Relaxed structures: Pmmn Ag3Sn(100) on Im-3m W(110)

2 cells of Ag3Sn(100) on 9 of W(110), with [001] along [1-13]; the film is strained by +3.1% and −1.0% in the plane and −0.9% along its normal. The learned potential PET-MAD placed the film on the substrate, for up to three pairs of terminations. DFT then relaxed up to 6 Å on each side of the interface, with the rest of the substrate held and the rest of the film rigid, and the same atoms of each slab alone.

The interface (30 Ag, 10 Sn and 54 W atoms), relaxed in r2SCAN+rVV10:
94
Lattice="0.9119 5.1584 0 -11.8545 2.5792 0 0 0 38.4" pbc="T T F"
W -4.558 1.292 7.652
W -1.823 1.292 7.652
W -10.942 3.872 7.652
W -8.206 3.872 7.652
W -5.47 3.872 7.652
W -2.735 3.871 7.652
W 0.001 3.872 7.652
W -9.118 6.451 7.652
W -6.382 6.451 7.652
W 0.001 0.001 9.803
W -9.118 2.58 9.803
W -6.382 2.58 9.803
W -3.646 2.58 9.803
W -0.911 2.58 9.803
W -10.029 5.16 9.803
W -7.294 5.16 9.803
W -4.558 5.16 9.803
W -1.822 5.16 9.803
W -4.559 1.29 12.031
W -1.824 1.29 12.031
W -10.943 3.869 12.031
W -8.207 3.869 12.031
W -5.471 3.869 12.031
W -2.736 3.869 12.031
W 0 3.869 12.031
W -9.119 6.448 12.031
W -6.383 6.448 12.031
W -9.119 2.576 14.272
W -6.387 2.575 14.266
W -3.651 2.572 14.26
W -0.911 2.572 14.26
W -10.028 5.154 14.27
W -7.297 5.156 14.272
W -4.564 5.152 14.264
W -1.826 5.151 14.257
W -10.939 7.731 14.263
W -4.564 1.271 16.492
W -1.828 1.276 16.484
W -5.47 3.85 16.504
W -10.945 3.868 16.509
W -8.207 3.859 16.526
W -2.739 3.851 16.485
W -0.009 3.857 16.488
W -9.125 6.445 16.521
W -6.383 6.436 16.515
W -9.11 2.572 18.734
W -6.379 2.577 18.723
W -3.621 2.55 18.682
W -0.928 2.561 18.696
W -4.556 5.118 18.689
W -1.835 5.117 18.68
W 0.86 5.127 18.685
W -10.042 5.163 18.707
W -7.277 5.173 18.709
Ag -1.771 1.127 21.055
Sn -4.759 1.421 21.055
Sn -10.708 3.284 21.074
Ag 0.194 3.518 21.099
Ag -2.77 3.849 21.085
Ag -5.785 4.229 21.109
Ag -7.733 2.011 21.175
Ag -8.597 5.017 21.193
Ag -0.183 1.517 23.463
Ag -3.149 2.104 23.453
Ag -6.071 2.661 23.48
Ag -9.073 3.299 23.495
Sn -1.197 4.35 23.495
Ag -4.147 4.906 23.468
Sn -7.081 5.511 23.528
Ag -10.038 6.212 23.482
Ag -1.801 0.919 25.85
Sn -4.777 1.54 25.849
Ag -7.728 2.208 25.85
Sn -10.704 2.83 25.849
Ag 0.135 3.118 25.85
Ag -5.793 4.408 25.85
Ag -2.821 3.767 25.85
Ag -8.749 5.056 25.85
Ag -0.1 1.41 28.232
Ag -3.16 2.061 28.22
Ag -6.028 2.7 28.232
Ag -9.087 3.351 28.22
Sn -1.156 4.292 28.216
Ag -4.117 4.98 28.215
Sn -7.083 5.581 28.216
Ag -10.045 6.27 28.215
Ag -1.819 0.949 30.542
Ag -7.747 2.238 30.542
Ag 0.176 3.138 30.542
Ag -2.849 3.783 30.526
Ag -5.752 4.427 30.542
Ag -8.777 5.073 30.526
Sn -4.779 1.574 30.798
Sn -10.706 2.864 30.798

The strained slab of Pmmn Ag3Sn(100) alone (30 Ag and 10 Sn atoms), relaxed in r2SCAN+rVV10:
40
Lattice="0.9119 5.1584 0 -11.8545 2.5792 0 0 0 23.04" pbc="T T F"
Sn -4.856 1.498 6.652
Sn -10.784 2.785 6.653
Ag -1.902 0.91 6.796
Ag -7.829 2.199 6.797
Ag 0.086 3.075 6.781
Ag -2.936 3.728 6.799
Ag -5.841 4.366 6.783
Ag -8.865 5.016 6.8
Ag -0.197 1.36 9.134
Ag -3.238 2.016 9.15
Ag -6.124 2.648 9.135
Sn -1.257 4.242 9.111
Ag -4.219 4.916 9.148
Sn -7.185 5.531 9.111
Ag -10.148 6.206 9.147
Ag -9.164 3.304 9.15
Ag -1.888 0.872 11.518
Sn -4.864 1.493 11.518
Ag -7.815 2.162 11.518
Sn -10.791 2.783 11.518
Ag 0.048 3.071 11.518
Ag -2.908 3.72 11.519
Ag -5.88 4.361 11.518
Ag -8.836 5.009 11.519
Ag -0.187 1.363 13.9
Ag -3.247 2.014 13.888
Ag -6.115 2.653 13.9
Ag -9.174 3.304 13.888
Sn -1.243 4.245 13.885
Ag -4.204 4.933 13.884
Sn -7.17 5.534 13.885
Ag -10.132 6.223 13.884
Ag -1.906 0.902 16.21
Ag -7.833 2.191 16.21
Ag 0.089 3.091 16.211
Ag -2.936 3.736 16.194
Ag -5.839 4.38 16.211
Ag -8.863 5.026 16.194
Sn -4.866 1.527 16.466
Sn -10.793 2.817 16.466
